Relaxed structures from a DFT study of interstitial H near the interface of HfO2/SiO2 on Si0.5Ge0.5(001) strained to Si

They can include metastable forms and reference structures, such as a clean host or a free molecule. Learned potentials proposed many of the starting structures, and made any amorphous part.

A periodic cell (Ge40H5Hf33O130Si82, charge +1), relaxed in r2SCAN:
290
Lattice="10.8885 0 0 0 10.8885 0 1.0953 -0.3708 38.3968" pbc="T T T"
O 2.843 2.741 -0.002
O 8.309 8.117 0.051
Si 4.03 3.853 0.17
Si 9.457 9.265 0.152
Si 4.031 9.429 0.235
Si 1.591 1.733 0.27
Si 1.966 7.047 0.253
Si 7.481 1.801 0.435
Si 9.113 3.609 0.442
Si 7.21 6.96 0.352
Si 0.198 8.099 1.448
Si 2.826 0.084 1.499
Si 5.64 2.74 1.549
Ge 5.597 8.215 1.537
Si 8.469 0.035 1.578
Si 3.021 5.479 1.585
Ge 0.068 2.787 1.678
Si 8.303 5.402 1.686
Si 4.246 1.371 2.916
Si 9.755 6.781 2.945
Ge 1.535 9.509 2.893
Ge 1.545 4.186 2.984
Ge 4.313 6.831 3.036
Ge 7.009 9.592 2.95
Ge 9.746 1.31 3.114
Ge 6.923 4.08 3.071
Si 2.908 2.735 4.311
Si 8.378 8.16 4.302
Si 5.576 0.015 4.35
Si 8.352 2.725 4.424
Si 0.164 5.481 4.415
Si 2.917 8.214 4.362
Ge 5.628 5.474 4.504
Ge 0.25 10.83 4.459
Ge 6.972 1.348 5.766
Ge 1.608 1.401 5.811
Ge 4.182 4.08 5.805
Si 9.715 4.088 5.797
Ge 1.565 6.837 5.765
Ge 7.06 6.866 5.832
Si 4.266 9.542 5.782
Ge 9.668 9.493 5.797
Si 2.946 0.011 7.199
Si 8.346 0.014 7.179
Ge 5.61 2.728 7.19
Si 11.052 2.723 7.193
Si 8.389 5.442 7.203
Si 2.895 5.492 7.201
Si 5.61 8.188 7.197
Ge 11.067 8.154 7.218
Ge 4.263 1.374 8.638
Si 9.69 1.355 8.572
Ge 1.549 4.104 8.578
Ge 6.992 4.105 8.606
Si 4.268 6.808 8.588
Ge 7.015 9.533 8.591
Ge 1.562 9.553 8.607
Ge 9.693 6.797 8.653
Ge 5.672 0.018 10.041
Si 10.998 -0.022 9.969
Si 8.338 2.691 9.974
Si 2.941 2.803 9.998
Si 5.592 5.447 9.998
Si 2.94 8.167 9.978
Si 8.354 8.192 10.038
Ge 11.077 5.431 10.063
Ge 1.542 1.365 11.241
Ge 9.619 4.06 11.412
Ge 6.97 6.8 11.394
Ge 1.587 6.85 11.43
Ge 4.293 9.509 11.412
Si 9.682 9.537 11.45
Ge 7.033 1.385 11.503
Si 4.296 4.111 11.451
Si 2.916 0.078 12.648
Ge 11.042 2.635 12.709
Si 2.97 5.506 12.822
Si 8.298 5.456 12.822
Si 11.051 8.182 12.81
Si 8.334 -0.056 12.918
Si 5.62 2.741 12.881
Ge 5.664 8.165 12.91
Ge 1.545 4.072 14.02
Ge 1.613 9.6 14.052
Si 4.24 1.304 14.154
Si 9.688 6.811 14.17
Ge 9.742 1.28 14.262
Ge 6.963 4.112 14.323
Ge 4.206 6.867 14.377
Ge 7.028 9.516 14.477
Si 2.634 2.501 15.361
Si 10.893 5.215 15.357
Si 0.545 0.19 15.524
Si 8.705 2.974 15.499
Si 3.276 8.782 15.525
Si 5.054 10.434 15.518
Si 5.839 5.763 15.655
Si 8.247 7.822 15.763
O 1.561 1.404 15.951
O 9.819 4.099 15.98
O 7.046 6.77 16.101
H 0.752 5.858 16.464
O 3.112 3.289 16.716
H 5.281 0.025 16.915
O 8.193 2.211 16.859
O 2.511 8.681 17.018
O 11.215 10.292 16.968
O 5.12 5.403 17.079
O 8.946 8.05 17.252
Si 1.292 9.332 17.866
Si 2.657 3.359 18.254
O 6.608 3.66 18.29
O 10.023 5.872 18.347
Si 7.919 2.728 18.359
O 1.125 3.937 18.424
Si 5.362 4.674 18.482
Si 9.797 7.477 18.511
O 11.249 8.198 18.54
O 2.671 1.85 18.861
O 9.374 3.34 18.869
O 3.898 4.128 18.977
Si 10.564 4.488 18.993
O 1.948 10.205 19.088
O 7.441 1.522 19.302
H 11.011 1.68 19.38
O 5.913 5.633 19.663
Si 2.196 0.7 19.844
O 9.032 7.756 19.946
O 11.443 1.314 20.175
O 6.674 10.082 20.305
Si 7.53 0.553 20.576
O 10.795 4.736 20.561
O 9.159 0.289 20.696
Si 6.418 5.22 21.15
O 2.906 0.599 21.245
O 7.875 4.563 21.368
Si 10.328 1.048 21.461
Si 9.229 8.021 21.54
Hf 6.024 8.815 21.66
O 5.334 4.171 21.79
O 6.431 6.689 21.859
O 10.4 8.99 21.897
O 7.146 1.197 21.993
O 3.288 5.761 21.995
O 10.033 2.451 22.223
Hf 9.749 4.519 22.168
O 4.17 8.243 22.183
O 9.359 6.613 22.396
O 7.899 8.61 22.376
O 2.903 3.143 22.514
Si 3.932 4.375 22.537
O 1.578 7.7 22.474
O 11.097 0.315 22.644
Si 3.047 7.193 22.693
O 5.408 10.306 22.911
Hf 3.189 1.055 23.198
O 11.328 4.824 23.48
Hf 0.726 9.229 23.455
O 2.605 9.964 23.617
Hf 7.625 6.677 23.678
Hf 6.614 0.862 23.892
O 4.952 1.989 23.931
O 1.612 1.836 24.081
O 6.514 5.045 24.141
O 3.875 4.625 24.189
O 8.449 1.999 24.337
O 8.898 4.89 24.269
Hf 10.471 1.567 24.356
O 3.386 7.231 24.366
O 5.917 7.654 24.361
Hf 1.886 3.858 24.525
Hf 4.467 9.212 24.462
O 11.501 7.838 24.985
Hf 10.463 6.044 25.085
O 8.78 7.476 25.126
O 10.667 10.611 25.053
O 6.241 10.17 25.231
Hf 7.535 3.631 25.341
Hf 5.081 5.949 25.314
O 3.734 0.374 25.36
O 11.032 3.107 25.607
O 1.424 5.5 25.801
O 6.624 1.69 25.884
Hf 4.588 2.225 26.086
O 2.756 3.023 26.235
O 5.626 4.035 26.24
Hf 2.197 7.335 26.349
O 3.75 8.8 26.357
O 6.743 6.284 26.642
O 3.801 6.048 26.834
O 9.83 6.005 26.949
O 8.628 9.784 26.85
Hf 6.839 -0.24 27.109
Hf 8.333 7.604 27.129
Hf 10.546 10.424 27.131
O 1.48 0.787 27.157
O 8.035 3.773 27.226
O 1.312 9.13 27.194
Hf 3.04 10.489 27.242
O 9.949 1.463 27.337
Hf 0.978 2.725 27.518
O 4.731 0.875 27.67
O 6.533 8.812 27.888
Hf 6.55 4.926 28.221
O 1.994 6.926 28.403
O 10.005 7.963 28.352
O 7.303 1.141 28.524
O 10.423 3.923 28.532
O 2.284 3.806 28.65
Hf 8.91 2.501 28.706
O 4.951 3.652 28.742
Hf 3.415 5.487 28.828
O 8.055 6.191 28.874
Hf 9.986 5.86 29.099
O 5.267 6.384 29.173
O 2.794 9.75 29.193
O 10.653 10.352 29.197
Hf 0.865 8.523 29.316
Hf 5.641 1.891 29.548
O 0.967 1.877 29.654
O 7.34 3.485 29.726
Hf 5.803 8.328 29.727
O 5.452 10.49 29.98
O 3.768 1.519 30.213
O 11.109 6.942 30.437
Hf 2.394 2.979 30.536
O 9.322 1.897 30.593
O 2.958 5.115 30.707
O 7.418 8.202 30.699
Hf 3.651 10.375 30.849
Hf 10.936 0.502 30.919
O 9.571 4.688 31.056
O 4.429 8.476 31.203
O 0.937 9.372 31.215
O 5.88 2.53 31.562
Hf 7.965 3.262 31.731
O 1.98 0.874 31.915
O 1.084 3.703 31.966
Si 10.607 4.518 32.279
Si 7.743 8.406 32.271
O 3.527 3.384 32.401
O 7.102 4.941 32.398
O 9.204 7.842 32.53
Hf 11.195 7.882 32.489
O 9.91 0.106 32.596
O 2.424 7.223 32.585
O 7.496 9.957 32.627
Si 4.862 2.612 32.845
Hf 2.547 5.196 32.795
O 7.83 1.709 32.934
O 11.266 5.824 32.949
O 3.238 9.847 33.008
O 6.526 7.599 33.082
Si 8.435 0.253 33.243
O 4.296 1.118 33.188
Si 2.779 0.486 33.309
O 4.749 5.952 33.263
Hf 4.083 7.961 33.296
O 9.78 3.591 33.364
Si 6.4 5.945 33.421
O 5.466 3.328 34.176
O 11.215 8.734 34.269
O 1.949 0.785 34.621
O 2.467 5.204 34.747
O 7.208 5.844 34.831
O 8.286 0.073 34.862
Si 10.003 3.437 35.036
O 3.441 7.617 35.141
O 11.528 2.882 35.372
O 3.507 2.545 35.639
O 8.799 2.517 35.559
O 9.67 4.923 35.56
O 9.279 7.472 35.568
Si 5.134 2.802 35.708
Si 10.775 8.145 35.704
O 6.213 1.567 35.827
Si 1.977 1.958 35.756
Si 8.516 6.058 35.789
Si 2.464 6.454 35.775
Si 7.826 1.247 35.876
O 11.844 6.981 36.045
O 5.466 3.794 36.959
O 10.838 9.216 36.952
O 1.886 1.254 37.21
O 2.885 5.881 37.234
O 7.913 5.953 37.291
O 8.162 0.786 37.374
H 5.732 9.607 37.389
H 10.676 3.65 37.499
O 4.005 7.939 38.211

A periodic cell (Ge40H5Hf33O130Si82, charge +1), relaxed in HSE06:
290
Lattice="10.8885 0 0 0 10.8885 0 1.0953 -0.3708 38.3968" pbc="T T T"
O 2.845 2.725 0.013
O 8.311 8.107 0.068
Si 4.027 3.838 0.176
Si 9.457 9.253 0.158
Si 4.027 9.426 0.239
Si 1.594 1.718 0.275
Si 1.964 7.045 0.252
Si 7.473 1.792 0.446
Si 7.209 6.955 0.356
Si 9.1 3.596 0.455
Si 2.826 0.077 1.506
Si 0.196 8.089 1.452
Ge 5.593 8.209 1.537
Si 8.465 0.024 1.578
Si 5.634 2.73 1.558
Si 3.016 5.471 1.579
Ge 0.064 2.776 1.677
Si 8.298 5.395 1.69
Si 4.243 1.362 2.921
Si 9.754 6.771 2.944
Ge 1.533 9.5 2.893
Ge 1.541 4.18 2.979
Ge 4.309 6.821 3.033
Ge 7.005 9.584 2.951
Ge 9.743 1.3 3.113
Ge 6.918 4.073 3.073
Si 5.572 0.006 4.349
Si 2.904 2.728 4.307
Si 8.375 8.151 4.297
Si 8.351 2.718 4.42
Si 0.158 5.471 4.412
Si 2.915 8.207 4.359
Ge 5.623 5.467 4.504
Ge 0.248 10.82 4.458
Ge 6.97 1.34 5.761
Ge 1.604 1.394 5.808
Ge 4.175 4.072 5.803
Si 9.712 4.08 5.793
Ge 1.562 6.829 5.759
Ge 7.058 6.859 5.829
Si 4.262 9.534 5.778
Ge 9.663 9.484 5.793
Si 2.945 0.004 7.192
Si 8.344 0.009 7.173
Ge 5.606 2.72 7.183
Si 11.046 2.716 7.187
Si 8.387 5.433 7.197
Si 2.891 5.487 7.196
Ge 11.064 8.146 7.213
Si 5.605 8.182 7.191
Si 9.687 1.349 8.565
Ge 4.259 1.367 8.633
Ge 1.545 4.098 8.571
Ge 6.989 4.097 8.599
Si 4.264 6.802 8.58
Ge 9.69 6.79 8.648
Ge 1.559 9.546 8.6
Ge 7.012 9.528 8.583
Ge 5.67 0.012 10.034
Si 10.993 -0.028 9.958
Si 8.335 2.684 9.965
Si 2.939 2.799 9.99
Si 5.587 5.441 9.986
Si 2.939 8.162 9.969
Si 8.351 8.187 10.029
Ge 11.075 5.424 10.058
Ge 1.538 1.359 11.227
Si 4.292 4.108 11.44
Ge 9.615 4.054 11.404
Ge 1.585 6.846 11.422
Ge 6.964 6.795 11.38
Ge 4.292 9.503 11.406
Si 9.679 9.532 11.437
Ge 7.03 1.379 11.496
Si 2.915 0.076 12.635
Ge 11.039 2.625 12.698
Si 2.973 5.503 12.811
Si 8.293 5.455 12.807
Si 11.045 8.179 12.797
Si 8.333 -0.065 12.906
Si 5.612 2.737 12.867
Ge 5.664 8.159 12.901
Ge 1.544 4.068 14.003
Ge 1.611 9.596 14.035
Si 4.236 1.3 14.14
Si 9.681 6.808 14.152
Ge 9.739 1.272 14.252
Ge 6.957 4.112 14.302
Ge 4.207 6.863 14.37
Ge 7.028 9.508 14.464
Si 2.631 2.497 15.349
Si 10.884 5.209 15.332
Si 0.547 0.187 15.51
Si 8.696 2.972 15.478
Si 3.277 8.782 15.507
Si 5.054 10.431 15.495
Si 5.844 5.761 15.648
Si 8.248 7.817 15.754
O 1.558 1.401 15.928
O 9.807 4.097 15.947
O 7.049 6.768 16.089
H 0.734 5.849 16.444
O 3.1 3.28 16.706
O 8.178 2.219 16.839
H 5.283 0.017 16.892
O 2.52 8.687 17.002
O 11.225 10.293 16.954
O 5.135 5.392 17.071
O 8.952 8.044 17.24
Si 1.302 9.336 17.848
Si 2.647 3.362 18.242
Si 7.915 2.724 18.341
O 6.591 3.636 18.295
O 10.038 5.88 18.343
O 1.121 3.945 18.414
Si 5.359 4.663 18.475
Si 9.808 7.482 18.498
O 11.256 8.206 18.52
O 9.363 3.353 18.839
O 2.656 1.859 18.859
O 3.889 4.13 18.958
Si 10.559 4.489 18.982
O 1.958 10.21 19.07
O 7.464 1.509 19.285
H 10.998 1.642 19.371
O 5.911 5.616 19.658
Si 2.192 0.7 19.833
O 9.052 7.764 19.936
O 11.434 1.291 20.167
O 6.671 10.081 20.29
Si 7.529 0.547 20.563
O 10.775 4.715 20.552
O 9.155 0.28 20.7
Si 6.406 5.213 21.149
O 2.899 0.607 21.233
O 7.858 4.56 21.383
Si 10.325 1.037 21.458
Si 9.228 8.012 21.533
Hf 6.019 8.807 21.638
O 5.319 4.175 21.791
O 6.415 6.683 21.851
O 10.388 8.977 21.922
O 7.137 1.19 21.976
O 3.278 5.765 22.004
O 10.033 2.439 22.216
Hf 9.738 4.513 22.164
O 4.172 8.242 22.182
O 9.348 6.602 22.381
O 7.89 8.591 22.354
O 2.896 3.152 22.523
Si 3.922 4.381 22.542
O 1.583 7.71 22.474
O 11.09 0.308 22.641
Si 3.047 7.2 22.696
O 5.427 10.285 22.907
Hf 3.172 1.056 23.189
O 11.307 4.814 23.482
Hf 0.728 9.23 23.46
O 2.611 9.967 23.608
Hf 7.616 6.672 23.668
Hf 6.612 0.861 23.876
O 4.938 1.97 23.916
O 1.6 1.843 24.066
O 6.508 5.045 24.15
O 3.87 4.628 24.19
Hf 10.467 1.572 24.346
O 8.442 2.003 24.33
O 8.887 4.892 24.263
O 3.386 7.237 24.365
O 5.914 7.645 24.367
Hf 1.878 3.861 24.528
Hf 4.471 9.212 24.459
O 11.495 7.839 24.985
Hf 10.453 6.045 25.081
O 8.772 7.463 25.118
O 10.666 10.624 25.053
O 6.237 10.179 25.23
Hf 7.526 3.633 25.345
Hf 5.08 5.945 25.322
O 3.723 0.372 25.36
O 11.032 3.099 25.607
O 1.415 5.506 25.788
O 6.615 1.698 25.862
Hf 4.58 2.216 26.063
O 2.749 3.019 26.226
O 5.618 4.031 26.245
Hf 2.193 7.336 26.348
O 3.739 8.805 26.349
O 6.737 6.281 26.649
O 3.792 6.053 26.834
O 8.632 9.783 26.848
O 9.823 6.008 26.945
Hf 6.844 -0.237 27.103
Hf 8.333 7.599 27.127
Hf 10.549 10.433 27.13
O 1.479 0.785 27.163
O 8.021 3.772 27.232
O 1.31 9.132 27.196
Hf 3.038 10.488 27.245
O 9.952 1.466 27.349
Hf 0.974 2.722 27.521
O 4.728 0.887 27.659
O 6.541 8.822 27.89
Hf 6.549 4.931 28.23
O 1.989 6.925 28.397
O 10.005 7.953 28.351
O 7.294 1.151 28.512
O 10.417 3.924 28.531
O 2.282 3.803 28.648
Hf 8.905 2.506 28.708
O 4.952 3.673 28.767
Hf 3.414 5.486 28.827
O 8.056 6.195 28.873
Hf 9.986 5.865 29.095
O 5.258 6.398 29.171
O 2.795 9.748 29.196
O 10.655 10.346 29.192
Hf 0.862 8.522 29.312
Hf 5.638 1.896 29.546
O 0.964 1.88 29.663
O 7.339 3.482 29.734
Hf 5.806 8.339 29.728
O 5.446 10.494 29.967
O 3.769 1.522 30.213
O 11.106 6.943 30.434
Hf 2.394 2.982 30.536
O 9.313 1.887 30.587
O 2.944 5.111 30.701
O 7.417 8.218 30.704
Hf 3.652 10.381 30.849
Hf 10.93 0.498 30.915
O 9.58 4.67 31.073
O 4.441 8.493 31.21
O 0.924 9.369 31.211
O 5.887 2.517 31.568
Hf 7.968 3.257 31.736
O 1.981 0.863 31.913
O 1.096 3.7 31.978
Si 10.619 4.508 32.292
Si 7.752 8.411 32.272
O 3.541 3.393 32.388
O 7.106 4.933 32.413
O 9.21 7.846 32.522
Hf 11.198 7.877 32.489
O 9.914 0.108 32.595
O 2.435 7.224 32.585
O 7.506 9.956 32.641
Si 4.863 2.608 32.843
Hf 2.556 5.199 32.793
O 7.845 1.708 32.941
O 11.28 5.821 32.94
O 3.242 9.85 33.007
O 6.541 7.598 33.081
Si 8.445 0.253 33.25
O 4.287 1.121 33.181
Si 2.776 0.484 33.308
O 4.765 5.963 33.268
Hf 4.092 7.964 33.297
O 9.805 3.588 33.385
Si 6.413 5.948 33.426
O 5.456 3.315 34.181
O 11.209 8.723 34.272
O 1.949 0.786 34.618
O 2.478 5.216 34.743
O 7.218 5.851 34.836
O 8.296 0.073 34.867
Si 10.016 3.43 35.055
O 3.453 7.624 35.141
O 11.538 2.875 35.399
O 3.512 2.525 35.649
O 8.817 2.505 35.568
O 9.668 4.91 35.578
O 9.292 7.459 35.58
Si 5.136 2.785 35.711
Si 10.782 8.138 35.709
O 6.224 1.563 35.822
Si 1.983 1.943 35.766
Si 8.521 6.052 35.799
Si 2.478 6.463 35.771
Si 7.835 1.243 35.881
O 11.861 6.986 36.045
O 5.464 3.77 36.967
O 10.838 9.202 36.96
O 1.9 1.229 37.213
O 2.894 5.89 37.23
O 7.913 5.953 37.296
O 8.156 0.79 37.382
H 5.724 9.603 37.391
H 10.652 3.634 37.509
O 3.995 7.944 38.226

A periodic cell (Ge40H5Hf33O130Si82, charge +1), relaxed in HSE06:
290
Lattice="10.8885 0 0 0 10.8885 0 1.0953 -0.3708 38.3968" pbc="T T T"
O 2.861 2.733 0.008
O 8.322 8.112 0.054
Si 4.043 3.846 0.176
Si 9.467 9.259 0.154
Si 4.037 9.431 0.239
Si 1.613 1.725 0.275
Si 7.221 6.959 0.343
Si 1.975 7.051 0.257
Si 7.488 1.797 0.447
Si 9.114 3.6 0.455
Si 2.839 0.083 1.508
Si 0.205 8.095 1.451
Ge 5.605 8.211 1.531
Si 8.476 0.027 1.578
Si 5.647 2.735 1.558
Si 3.028 5.476 1.581
Ge 0.078 2.78 1.675
Si 8.308 5.402 1.684
Si 4.254 1.369 2.923
Si 9.761 6.777 2.943
Ge 1.541 9.507 2.893
Ge 7.014 9.587 2.949
Ge 1.552 4.185 2.981
Ge 4.321 6.827 3.033
Ge 9.754 1.304 3.112
Ge 6.929 4.081 3.071
Si 5.581 0.01 4.349
Si 2.913 2.733 4.31
Si 8.383 8.155 4.299
Si 8.36 2.724 4.418
Si 0.166 5.476 4.411
Si 2.924 8.213 4.358
Ge 5.632 5.472 4.505
Ge 0.256 10.825 4.461
Ge 6.978 1.346 5.76
Ge 1.611 1.4 5.811
Ge 4.184 4.079 5.806
Si 9.719 4.085 5.794
Ge 1.569 6.835 5.759
Ge 7.065 6.865 5.832
Si 4.269 9.54 5.779
Ge 9.669 9.49 5.796
Si 2.951 0.008 7.194
Si 8.349 0.016 7.175
Ge 5.615 2.724 7.186
Si 11.052 2.722 7.189
Si 8.395 5.438 7.199
Si 2.896 5.493 7.199
Si 5.61 8.188 7.193
Ge 11.071 8.15 7.214
Ge 4.264 1.372 8.636
Si 9.691 1.356 8.569
Ge 1.549 4.103 8.574
Ge 6.997 4.102 8.603
Si 4.268 6.809 8.583
Ge 7.015 9.536 8.585
Ge 1.563 9.552 8.604
Ge 9.698 6.794 8.651
Ge 5.672 0.019 10.04
Si 10.997 -0.021 9.962
Si 8.342 2.691 9.974
Si 2.942 2.803 9.992
Si 5.59 5.445 9.986
Si 2.941 8.168 9.975
Si 8.356 8.195 10.026
Ge 11.078 5.426 10.063
Ge 1.539 1.368 11.235
Si 4.296 4.11 11.441
Ge 9.622 4.057 11.419
Ge 1.587 6.848 11.428
Ge 6.97 6.802 11.374
Ge 4.288 9.513 11.412
Si 9.68 9.539 11.438
Ge 7.03 1.388 11.502
Si 2.912 0.087 12.648
Ge 11.047 2.629 12.719
Si 2.977 5.502 12.813
Si 8.292 5.465 12.809
Si 11.039 8.18 12.796
Si 8.333 -0.058 12.907
Si 5.613 2.745 12.878
Ge 5.667 8.162 12.892
Ge 1.556 4.076 14.024
Ge 1.603 9.596 14.035
Si 4.233 1.313 14.157
Si 9.672 6.819 14.159
Ge 9.731 1.274 14.265
Ge 6.956 4.129 14.308
Ge 4.22 6.861 14.362
Ge 7.019 9.513 14.456
Si 10.888 5.227 15.335
Si 2.628 2.498 15.382
Si 0.538 0.179 15.52
Si 8.696 2.99 15.481
Si 3.278 8.77 15.485
Si 5.048 10.429 15.495
Si 5.842 5.77 15.671
Si 8.234 7.836 15.756
O 1.548 1.393 15.913
O 9.816 4.107 15.939
O 7.045 6.779 16.12
H 0.745 5.875 16.435
O 8.152 2.256 16.837
O 3.063 3.223 16.78
H 5.28 0 16.896
O 2.514 8.636 16.972
O 11.249 10.307 16.985
O 5.104 5.395 17.08
O 8.948 8.128 17.224
Si 1.339 9.322 17.842
Si 7.856 2.754 18.338
Si 2.546 3.373 18.295
O 6.461 3.563 18.3
O 9.995 5.94 18.261
O 1.041 4.006 18.387
Si 5.28 4.644 18.484
Si 9.795 7.53 18.477
O 11.254 8.24 18.537
O 9.23 3.494 18.835
O 2.488 1.916 19.01
O 3.799 4.16 18.982
Si 10.483 4.555 18.955
O 2.069 10.194 19.025
O 7.482 1.491 19.254
H 10.76 0.635 19.431
O 5.874 5.582 19.663
Si 2.11 0.653 19.887
O 9.035 7.799 19.915
O 11.287 0.878 20.208
O 6.541 10.101 20.264
Si 7.424 0.552 20.546
O 10.722 4.885 20.504
O 9.006 0.179 20.783
Si 6.35 5.2 21.165
O 2.782 0.585 21.309
Si 10.156 0.995 21.54
O 7.808 4.599 21.45
Si 9.224 8.037 21.513
Hf 5.976 8.787 21.606
O 5.262 4.154 21.801
O 7 1.25 21.927
O 9.953 2.528 21.878
O 6.338 6.679 21.855
O 10.4 8.999 21.888
O 3.234 5.742 22.037
Hf 9.738 4.502 22.116
O 4.13 8.234 22.241
O 7.856 8.595 22.308
O 9.338 6.633 22.374
O 1.536 7.689 22.523
O 2.834 3.136 22.591
Si 3.88 4.359 22.578
Si 2.997 7.177 22.725
O 10.738 0.355 22.877
O 5.424 10.249 22.889
Hf 3.079 1.051 23.252
O 11.284 4.799 23.489
Hf 11.549 9.228 23.5
Hf 7.609 6.64 23.625
O 2.538 9.959 23.623
Hf 6.58 0.849 23.828
O 4.9 1.943 23.909
O 1.47 1.812 24.111
O 6.494 5.02 24.145
O 3.852 4.598 24.225
O 8.489 1.97 24.297
O 8.878 4.886 24.259
O 3.366 7.204 24.389
O 5.907 7.619 24.378
Hf 4.447 9.17 24.419
Hf 1.824 3.837 24.544
Hf 10.422 1.45 24.745
O 11.485 7.8 25.002
Hf 10.453 6.02 25.084
O 8.757 7.424 25.105
O 6.155 10.184 25.207
O 10.737 10.428 25.183
Hf 7.533 3.617 25.311
Hf 5.079 5.927 25.324
O 3.648 0.395 25.352
O 11.039 3.167 25.716
O 6.62 1.691 25.809
O 1.424 5.496 25.794
Hf 4.583 2.213 26.034
O 2.751 2.991 26.243
O 5.633 4.015 26.262
Hf 2.2 7.322 26.346
O 3.735 8.811 26.325
O 6.741 6.258 26.653
O 8.528 9.762 26.751
O 3.807 6.05 26.852
O 9.858 6.031 26.984
O 9.856 1.358 27.119
Hf 8.312 7.603 27.095
Hf 6.759 10.623 27.072
O 1.417 0.762 27.177
O 8.048 3.75 27.199
O 1.351 9.105 27.214
Hf 10.461 10.228 27.2
Hf 2.999 10.49 27.213
O 4.732 0.876 27.63
Hf 1.043 2.707 27.563
O 6.512 8.793 27.881
Hf 6.574 4.908 28.218
O 10.027 8.181 28.185
O 2.011 6.922 28.42
O 7.283 1.106 28.481
O 10.413 3.849 28.524
Hf 8.905 2.406 28.614
O 2.32 3.819 28.661
O 4.979 3.674 28.793
Hf 3.451 5.504 28.839
O 8.092 6.2 28.866
Hf 9.994 5.781 29.067
O 5.3 6.383 29.185
O 2.805 9.753 29.19
O 10.69 10.397 29.234
Hf 0.897 8.527 29.307
Hf 5.652 1.877 29.535
O 1.01 1.895 29.669
O 7.395 3.442 29.682
Hf 5.829 8.331 29.732
O 5.46 10.488 29.961
O 3.793 1.516 30.208
O 11.035 6.965 30.356
O 9.336 1.856 30.525
Hf 2.442 2.994 30.548
O 2.953 5.122 30.712
O 7.455 8.236 30.689
Hf 3.663 10.372 30.841
Hf 10.967 0.522 30.933
O 9.628 4.637 31.054
O 4.451 8.482 31.201
O 0.969 9.355 31.212
O 5.921 2.514 31.55
Hf 8.007 3.243 31.688
O 2.027 0.86 31.919
O 1.136 3.679 31.996
Si 10.656 4.493 32.285
Si 7.78 8.412 32.261
O 3.59 3.4 32.382
O 7.136 4.92 32.377
O 9.235 7.843 32.521
Hf 11.219 7.882 32.49
O 9.944 0.111 32.602
O 2.46 7.226 32.589
O 7.534 9.954 32.641
Si 4.911 2.612 32.838
Hf 2.595 5.2 32.801
O 7.884 1.71 32.909
O 11.311 5.824 32.898
O 3.291 9.852 33.013
O 6.566 7.587 33.054
Si 8.47 0.255 33.245
O 4.332 1.129 33.188
Si 2.826 0.487 33.314
O 4.793 5.955 33.255
Hf 4.122 7.962 33.295
O 9.836 3.588 33.381
Si 6.446 5.935 33.398
O 5.495 3.324 34.177
O 11.23 8.728 34.264
O 1.988 0.787 34.618
O 2.494 5.219 34.748
O 7.256 5.842 34.806
O 8.312 0.085 34.861
Si 10.043 3.432 35.051
O 3.485 7.619 35.137
O 11.564 2.874 35.392
O 3.538 2.538 35.64
O 8.839 2.512 35.561
O 9.7 4.915 35.57
O 9.315 7.461 35.565
Si 5.162 2.797 35.709
Si 10.802 8.145 35.705
O 6.246 1.571 35.821
Si 2.012 1.947 35.764
Si 8.547 6.053 35.785
Si 2.502 6.467 35.774
Si 7.857 1.252 35.881
O 11.886 6.999 36.038
O 5.486 3.78 36.966
O 10.853 9.209 36.954
O 1.926 1.234 37.209
O 2.909 5.895 37.233
O 7.931 5.959 37.278
O 8.179 0.797 37.379
H 5.73 9.611 37.39
H 10.662 3.633 37.506
O 4.002 7.952 38.225
